Relaxed structures: amorphous Hf46Zr29Ba25 oxide

A learned potential made each cell by melting and quenching, and DFT then relaxed it at 0 K.

A cell of the glass, with its volume free (Ba9Hf17O65Zr11), relaxed in r2SCAN+rVV10:
102
Lattice="11.5586 0 0 0 11.5586 0 0 0 11.5586" pbc="T T T"
O 2.752 0.463 0.014
Zr 8.931 5.81 0.073
O 0.392 10.129 0.134
O 0.058 1.793 0.212
O 7.892 1.881 0.413
O 10.92 5.695 0.597
Zr 4.178 7.943 0.643
O 4.47 10.01 0.801
Hf 10.928 3.574 0.901
Zr 1.082 0.286 0.989
Hf 4.045 1.832 0.956
O 3.388 5.973 1.009
O 8.377 7.437 1.082
Hf 1.241 6.383 1.158
Ba 9.656 9.56 1.359
O 2.256 8.229 1.539
O 5.288 3.331 1.568
Hf 7.281 3.442 1.602
O 1.184 4.314 1.586
O 7.148 10.82 1.665
O 9.207 4.198 1.793
O 6.754 5.41 2.149
O 2.321 1.851 2.26
O 5.634 8.111 2.273
O 4.74 0.586 2.597
Hf 5.456 10.153 2.556
O 0.213 7.357 2.727
O 10.915 2.62 2.866
Hf 7.37 7.122 2.864
O 1.197 10.979 2.888
Hf 1.22 3.384 3.394
Hf 1.746 8.861 3.384
O 7.602 3.105 3.518
O 8.963 8.386 3.608
O 3.551 9.967 3.631
Zr 3.074 0.529 3.878
Hf 9.531 3.886 3.892
Ba 5.17 4.636 4.098
O 8.927 5.822 4.086
O 11.403 4.877 4.206
Hf 10.61 7.002 4.428
O 6.446 9.954 4.372
O 2.602 4.335 4.497
O 2.598 7.406 4.476
Ba 6.739 1.001 4.598
O 0.103 9.012 4.702
Ba 10.94 0.355 4.78
O 1.454 1.871 4.752
O 4.168 2.126 4.756
O 6.638 7.023 4.784
Hf 8.114 9.234 5.336
O 9.321 2.594 5.431
O 3.125 0.005 5.81
Zr 2.163 5.828 5.77
O 8.863 10.933 5.814
Ba 4.605 8.62 5.889
O 9.501 7.741 6.079
Zr 2.763 2.602 6.244
O 6.632 4.447 6.228
O 0.377 6.779 6.181
O 4.037 5.88 6.532
Zr 7.693 6.422 6.46
Hf 0.354 8.823 6.771
O 7.19 8.557 6.949
O 6.877 1.485 6.977
Hf 8.185 3.219 6.967
O 9.081 5.035 7.016
O 2.251 9.083 7.044
O 0.223 10.84 7.002
O 1.811 4.276 7.087
Hf 2.226 11.19 7.55
O 1.766 1.574 7.673
O 4.33 2.857 7.658
Hf 5.214 4.829 7.868
O 6.511 6.294 8.076
O 4.219 0.047 8.429
Ba 9.497 11.413 8.403
Hf 5.668 1.503 8.502
O 9.318 2.535 8.461
Ba 10.971 5.756 8.569
O 11.501 8.499 8.738
O 6.684 3.44 8.763
O 7.403 1.041 9.545
O 1.999 10.643 9.475
Ba 1.943 3.22 9.565
O 4.259 4.941 9.6
Ba 7.166 8.205 9.629
O 9.104 6.584 9.917
Zr 8.163 2.893 10.118
O 5.925 10.28 10.16
Zr 1.216 8.903 10.269
Zr 3.973 10.741 10.386
O 3.325 8.73 10.454
O 9.879 3.857 10.744
O 8.675 10.457 10.741
O 1.185 6.959 10.825
O 5.167 1.085 10.953
O 5.496 6.842 11.229
O 7.224 4.449 11.274
Hf 7.102 11.485 11.283
O 3.401 3.354 11.474
Zr 4.816 4.928 11.512

A cell of the glass, with its volume free (Ba9Hf17O63Zr10), relaxed in r2SCAN+rVV10:
99
Lattice="11.5486 0 0 0 11.5486 0 0 0 11.5486" pbc="T T T"
O 0.882 11.178 0.15
O 5.627 4.571 0.272
O 11.53 5.928 0.407
Hf 2.86 10.593 0.355
O 7.444 11.272 0.447
Ba 5.2 1.836 0.66
O 4.801 10.732 0.746
O 0.051 8.602 0.831
O 6.836 8.717 0.926
O 8.539 1.881 1.124
O 0.094 1.915 1.155
O 9.282 6.744 1.3
O 10.101 10.785 1.306
O 2.584 1.218 1.63
Ba 3.196 4.73 1.61
O 2.05 7.095 1.726
Ba 10.033 3.791 1.823
Zr 0.233 0.171 2.12
Zr 11.311 7.033 2.243
Zr 8.542 0.186 2.303
Zr 5.772 10.102 2.324
O 2.018 10.198 2.274
Hf 8.176 8.047 2.352
O 4.576 8.358 2.579
O 6.497 0.589 2.88
O 7.707 9.912 3.044
Hf 2.562 8.523 3.133
O 4.669 2.667 3.235
O 10.006 8.293 3.212
O 6.911 6.951 3.283
O 10.083 0.786 3.49
O 10.722 5.536 3.55
Hf 2.582 1.943 3.567
O 1.888 3.714 3.661
O 4.425 5.545 3.728
O 8.078 4.451 3.908
O 0.862 7.731 3.933
O 0.974 0.769 3.982
O 4.605 10.669 3.984
Zr 6.114 4.278 4.241
Zr 5.322 7.211 4.444
Hf 5.401 1.104 4.533
O 3.485 8.23 4.962
Hf 9.441 5.467 5.093
Hf 10.746 8.389 5.13
O 9.743 10.168 5.075
O 3.517 1.313 5.235
Hf 11.027 0.092 5.342
O 6.294 2.674 5.403
O 0.688 9.904 5.446
O 8.869 7.298 5.541
Ba 2.109 5.488 5.553
O 6.041 5.663 5.676
Zr 4.5 9.94 5.905
O 5.919 8.553 5.995
O 11.223 6.406 6.063
O 5.844 11.511 6.235
O 9.46 4.17 6.636
O 9.769 0.633 6.928
Ba 8.111 9.963 6.922
O 0.779 0.433 7.026
O 10.685 8.813 7.256
O 3.153 10.309 7.309
Hf 1.218 9.769 7.413
Ba 7.387 1.98 7.558
O 1.607 7.823 7.734
Ba 3.149 1.355 7.807
O 2.879 4.027 7.816
Ba 6.981 6.781 7.833
Hf 11.327 7.059 7.981
Hf 10.995 0.84 8.566
Zr 9.669 4.295 8.608
O 7.52 4.416 8.673
O 0.119 5.019 8.681
O 9.477 6.419 8.747
O 9.551 2.312 9.101
O 0.344 10.488 9.113
O 0.837 2.229 9.334
Hf 1.879 4.321 9.395
O 7.66 11.268 9.367
O 6.125 8.697 9.494
O 11.382 7.817 9.993
O 10.175 0.179 10.335
O 6.921 2.41 10.32
O 2.551 5.971 10.346
O 3.062 0.534 10.541
O 7.513 6.47 10.642
Hf 7.309 9.7 10.635
Hf 7.235 4.453 10.663
O 9.128 8.859 10.67
Zr 8.409 1.132 10.755
O 9.289 4.57 10.832
Hf 9.57 6.709 10.842
Hf 10.935 9.894 10.936
O 2.594 3.335 11.042
O 2.738 8.83 11.079
Zr 1.518 1.687 11.237
Hf 1.388 7.322 11.237
Ba 5.011 7.232 11.355

A cell of the glass, with its volume free (Ba9Hf16O63Zr11), relaxed in r2SCAN+rVV10:
99
Lattice="11.4114 0 0 0 11.4114 0 0 0 11.4114" pbc="T T T"
O 6.289 11.294 0.06
O 1.284 2.217 0.16
Hf 8.451 0.097 0.282
Hf 3.027 8.541 0.323
O 2.02 10.455 0.333
Hf 0.044 9.865 0.492
O 2.116 4.585 0.936
O 3.734 6.778 0.885
O 7.969 5.025 1.15
O 10.868 3.795 1.213
O 3.9 0.857 1.277
O 8.973 1.873 1.323
O 1.163 8.207 1.283
Zr 3.143 2.788 1.425
Zr 11.251 1.677 1.572
O 10.05 8.865 1.563
O 3.873 9.526 1.849
Zr 5.63 11.179 2.122
Ba 5.832 6.463 2.199
O 0.322 11.149 2.161
O 7.875 11.148 2.247
Hf 2.435 11.122 2.324
Zr 9.321 4.343 2.382
O 4.366 3.856 2.611
O 1.793 1.774 2.73
O 6.261 1.581 2.933
O 10.068 6.137 2.903
Zr 11.328 7.732 2.89
O 6.053 9.32 2.88
Hf 8.325 1.502 3.294
O 10.298 2.342 3.355
O 7.892 3.503 3.565
O 4.184 11.211 3.696
O 2.198 9.648 3.796
Zr 5.772 3.304 4.007
Ba 2.115 4.754 3.995
O 3.941 7.073 3.984
Hf 4.306 9.077 3.986
Ba 8.387 9.39 4.151
O 1.152 7.034 4.345
O 10.941 8.993 4.415
O 5.938 5.275 4.531
O 8.637 0.568 5.045
O 5.927 8.2 5.193
O 4.261 2.904 5.29
Zr 1.345 8.778 5.427
Ba 11.121 1.329 5.574
Hf 4.877 6.474 5.704
O 6.732 2.561 5.795
O 6.214 10.987 5.85
O 0.927 3.505 6.109
O 3.49 9.061 6.054
Ba 3.602 0.406 6.17
O 1.046 10.686 6.291
O 3.218 5.486 6.396
O 8.222 8.739 6.733
Hf 7.46 0.97 6.835
Hf 6.284 9.3 6.877
Hf 5.206 3.257 7.062
O 5.913 5.126 7.252
O 9.203 1.958 7.479
Hf 1.996 4.351 7.47
Ba 9.602 4.731 7.468
O 5.062 7.532 7.589
O 1.369 8.386 7.593
O 0.513 5.707 7.811
O 3.409 2.887 7.877
O 6.042 1.824 8.143
O 4.981 10.139 8.235
O 7.375 10.71 8.229
O 10.07 10.847 8.205
Zr 0.698 10.455 8.267
Zr 3.438 8.682 8.351
Zr 8.963 9.21 8.553
O 0.688 1.002 8.709
O 9.923 7.446 8.678
Hf 6.361 6.32 8.829
O 2.602 10.411 8.84
Hf 0.474 7.159 9.142
Hf 10.117 1.415 9.182
O 7.044 8.218 9.153
O 7.946 5.315 9.305
O 10.612 3.305 9.619
O 2.056 4.513 9.611
Ba 3.152 1.198 9.921
O 2.527 7.389 9.858
Hf 6.235 10.002 9.888
O 0.065 9.172 9.956
O 8.334 1.3 10.126
O 5.348 5.69 10.328
O 4.564 8.988 10.419
O 8.344 9.768 10.582
O 11.331 6.063 10.744
Ba 6.906 3.33 10.803
Hf 0.492 4.129 10.929
Zr 3.426 5.315 10.916
O 4.204 3.393 11.186
O 10.516 0.254 11.285
Ba 9.011 7.004 11.268

A cell of the glass, with its volume free (Ba9Hf17O63Zr10), relaxed in r2SCAN+rVV10:
99
Lattice="11.3538 0 0 0 11.3538 0 0 0 11.3538" pbc="T T T"
Zr 3.908 7.309 0.031
O 7.583 5.124 0.361
O 3.066 1.76 0.48
O 1.669 10.492 0.513
O 1.957 7.763 0.57
O 5.762 7.724 0.808
Hf 9.863 8.423 0.839
O 4.837 10.89 0.838
Ba 1.083 5.349 0.995
Hf 10.826 11.299 0.953
O 10.017 4.233 1.345
O 9.054 10.354 1.265
O 4.064 5.896 1.432
O 8.209 7.398 1.434
O 9.527 1.562 1.591
Ba 5.392 3.665 1.66
O 0.577 1.447 2.085
O 3.882 8.602 2.132
O 11.229 9.554 2.134
Hf 8.704 5.574 2.238
O 10.468 6.808 2.205
Hf 1.843 8.992 2.189
Hf 2.55 1.407 2.367
O 6.662 5.587 2.924
Zr 5.42 7.154 2.909
Hf 4.608 10.43 2.852
Zr 10.561 2.798 3.029
O 4.538 1.123 3.127
O 2.393 10.818 3.061
O 6.435 10.098 3.304
O 8.596 3.544 3.387
O 0.141 4.505 3.611
Ba 8.074 0.561 3.718
O 2.759 2.822 3.683
O 1.461 7.779 3.721
O 9.044 6.022 4.337
O 4.175 6.379 4.332
Zr 11.253 6.553 4.276
O 6.591 7.875 4.521
O 10.628 1.603 4.581
O 5.846 3.407 4.715
O 4.208 9.578 4.688
Ba 0.474 10.767 4.935
Zr 4.245 1.991 5.074
O 10.444 8.302 5.103
Zr 8.017 4.113 5.217
Zr 8.503 7.891 5.283
O 5.89 0.486 5.389
Zr 4.923 5.03 5.532
Hf 6.011 9.715 5.502
O 8.138 9.875 5.516
Ba 1.036 3.465 5.878
O 2.557 1.045 5.956
O 8.053 2.115 5.981
O 0.675 6.05 6.038
O 3.541 3.778 6.06
Ba 2.654 7.862 6.129
O 6.855 5.54 6.165
O 9.503 4.22 6.571
O 5.313 8.262 6.946
Hf 6.671 1.114 7.202
O 4.785 1.842 7.244
O 8.299 7.589 7.264
O 3.326 10.142 7.445
O 4.705 5.632 7.593
O 6.355 10.462 7.625
Hf 9.19 2.577 7.745
Hf 3.208 0.774 7.836
Hf 6.471 6.786 7.769
O 11.15 2.084 7.874
O 7.044 2.983 8.16
O 8.425 0.766 8.309
Ba 9.418 9.795 8.33
Ba 10.467 6.144 8.391
O 0.607 8.523 8.366
O 2.517 2.881 8.622
Zr 4.789 9.488 8.606
Hf 3.773 4.453 8.929
O 7.468 5.861 9.251
O 4.636 0.107 9.381
O 1.921 0.385 9.405
Hf 0.823 2.11 9.542
O 9.227 3.694 9.452
O 5.644 7.718 9.556
Hf 7.149 3.92 9.912
O 3.038 5.899 10.004
O 5.143 3.947 10.195
Zr 1.027 8.823 10.234
O 3.335 9.161 10.161
O 8.422 8.556 10.476
O 10.691 1.191 10.641
O 0.266 3.65 10.612
O 10.768 9.909 10.737
O 11.021 7.339 10.821
Hf 7.224 7.084 10.985
Hf 3.323 11.261 10.968
Ba 7.2 11.161 11.132
O 7.628 2.432 11.175
Hf 9.677 2.858 11.312

A cell of the glass, with its volume free (Ba9Hf17O65Zr11), relaxed in r2SCAN+rVV10:
102
Lattice="11.4531 0 0 0 11.4531 0 0 0 11.4531" pbc="T T T"
O 7.235 6.673 0.309
Hf 9.551 2.942 0.474
O 4.918 4.326 0.587
Hf 1.255 3.09 0.69
O 0.653 10.129 0.718
Zr 3.429 5.937 0.779
O 6.126 1.063 0.978
O 1.061 1.223 1.145
O 2.057 7.487 1.329
Hf 4.61 2.426 1.413
Hf 10.2 10.638 1.445
O 8.004 10.695 1.442
O 1.838 4.908 1.53
O 9.581 1.168 1.648
Hf 5.145 10.683 1.573
O 7.949 3.137 1.694
O 10.975 3.655 1.705
O 6.015 8.699 1.702
O 3.324 9.709 1.758
Ba 10.9 6.414 1.889
O 3.772 0.681 2.021
Zr 1.823 11.189 2.318
O 9.601 8.901 2.36
Zr 7.627 1.252 2.511
Ba 6.619 5.166 2.483
O 3.31 3.181 2.784
O 4.044 6.238 2.75
Hf 7.671 8.962 2.973
O 11.274 11.06 3.044
O 6.267 10.918 3.222
Zr 3.082 8.278 3.281
O 5.753 2.328 3.467
Hf 2.48 4.946 3.566
O 7.753 7.085 3.71
O 1.986 1.121 3.818
Ba 10.959 2.153 3.957
O 1.927 9.796 4.091
O 8.348 1.62 4.347
O 0.742 4.471 4.343
O 1.974 6.835 4.328
O 4.708 8.721 4.34
O 10.412 6.686 4.442
Hf 3.857 2.024 4.478
O 7.864 9.703 4.794
O 7.509 4.427 4.912
Ba 10.678 9.249 4.887
O 4.112 0.075 5.084
O 3.581 4.37 5.097
Hf 5.827 10.387 5.204
Zr 8.703 5.963 5.37
Hf 6.866 2.53 5.537
Zr 1.887 11.435 5.589
Hf 0.435 5.972 5.743
Ba 5.069 6.553 5.725
O 11.424 0.162 5.919
O 6.572 0.554 6.025
O 2.397 1.97 6.072
O 4.961 2.683 6.182
O 10.178 5.343 6.646
O 7.483 6.86 6.644
O 0.647 7.798 6.694
Ba 8.936 0.146 6.81
Hf 3.059 3.621 7.004
O 6.037 9.41 7.028
O 1.538 4.912 7.138
O 7.875 2.634 7.3
O 2.363 10.568 7.335
O 3.59 7.797 7.539
O 9.185 9.243 7.797
Zr 7.423 8.331 7.967
Hf 1.807 8.763 7.987
O 4.311 4.892 8.15
Ba 4.639 11.287 8.473
O 3.014 2.568 8.725
O 7.283 0.253 8.923
Zr 3.861 6.646 9.103
O 0.256 9.524 9.13
Hf 7.238 2.335 9.157
Ba 11.344 5.349 9.195
O 8.938 6.964 9.16
O 6.075 7.146 9.262
O 1.888 7.299 9.473
O 6.49 4.212 9.585
Zr 9.933 8.821 9.743
Ba 1.123 0.534 9.754
O 5.424 1.89 9.818
Hf 4.303 3.557 9.908
O 2.73 9.817 9.952
Hf 7.696 5.735 10.108
O 7.718 9.143 10.106
O 2.983 5.135 10.393
O 8.478 1.729 10.61
O 0.014 2.962 10.624
O 9.153 4.625 10.845
O 9.699 10.625 10.802
Hf 7.679 11.169 10.81
O 11.075 7.702 11.005
O 4.208 7.457 11.058
Zr 1.595 8.659 11.123
O 5.697 10.327 11.068
Zr 6.094 8.265 11.159
O 3.169 2.533 11.417

A cell of the glass, with its volume free (Ba9Hf16O61Zr10), relaxed in r2SCAN+rVV10:
96
Lattice="11.1949 0 0 0 11.1949 0 0 0 11.1949" pbc="T T T"
Hf 4.414 10.539 0.096
Ba 10.635 2.454 0.341
Zr 7.319 5.318 0.456
O 0.554 6.758 0.785
O 5.211 1.196 0.884
O 9.154 5.811 0.948
Zr 1.601 4.941 1.02
O 2.336 2.907 1.115
O 3.282 5.931 1.199
Hf 4.824 7.386 1.336
Ba 0.977 9.301 1.495
O 3.103 10.895 1.736
O 5.556 9.414 1.776
O 6.946 7.089 1.929
Hf 7.857 9.005 1.935
O 9.752 8.433 2.146
O 7.868 11.036 2.117
O 6.769 4.402 2.208
O 11.167 4.534 2.209
Hf 10.438 6.525 2.346
O 0.431 0.764 2.361
Hf 2.19 1.498 2.481
O 3.269 8.351 2.506
Ba 4.591 3.431 2.785
O 4.851 6.248 3.155
Hf 4.182 10.066 3.324
O 1.016 7.017 3.507
Zr 6.768 5.81 3.637
O 3.721 0.979 3.851
O 1.748 2.771 4.017
Zr 3.064 6.969 4.005
O 7.562 8.996 3.991
Hf 7.699 0.084 4.135
Ba 10.21 3.183 4.152
O 7.592 2.033 4.336
O 9.655 6.634 4.391
O 5.693 10.712 4.49
O 8.134 4.659 4.67
O 4.567 8.273 4.846
O 3.275 5.106 4.904
O 5.64 4.221 4.981
O 2.969 10.067 5.012
O 9.523 11.169 4.973
Ba 0.795 0.188 5.211
O 0.439 5.004 5.525
Hf 0.243 7.048 5.5
O 6.539 6.627 5.581
Hf 6.38 8.82 5.617
O 10.936 8.994 5.742
Hf 1.968 3.788 5.812
O 2.216 7.459 5.845
Zr 4.087 0.616 5.893
Zr 7.082 3.186 5.9
Zr 8.619 6.15 6.16
O 7.459 10.604 6.168
O 3.062 2.17 6.44
O 0.26 2.52 6.525
Hf 4.72 5.359 6.542
O 5.776 1.522 6.588
Hf 9.343 9.842 6.573
O 8.068 8.156 6.743
Hf 3.315 8.9 6.795
O 8.489 4.301 7.066
O 5.182 9.97 7.125
O 10.273 6.687 7.162
O 2.642 10.923 7.291
O 4.541 7.222 7.444
O 3.076 4.664 7.475
O 8.274 1.741 7.562
O 6.007 4.254 7.629
O 10.653 10.928 7.795
Hf 6.72 0.333 7.956
Zr 10.388 1.91 8.023
O 2.089 8.692 8.403
O 8.227 10.104 8.462
Hf 7.692 3.654 8.903
Hf 1.42 10.583 8.914
Ba 6.463 8.019 9.199
O 0.693 1.409 9.324
O 6.381 1.997 9.257
Ba 3.084 2.616 9.281
O 9.724 3.363 9.267
Ba 2.988 6.591 9.532
O 7.821 5.547 9.597
Ba 10.404 6.068 9.698
O 6.053 10.829 10.004
Zr 9.35 10.151 10.093
O 2.913 11.134 10.139
O 1.334 4.584 10.311
O 0.09 9.697 10.258
O 8.897 0.733 10.735
O 4.171 8.563 10.914
O 5.592 6.242 11.027
Zr 6.903 1.333 11.125
O 7.551 3.296 11.062
O 8.207 8.893 11.072
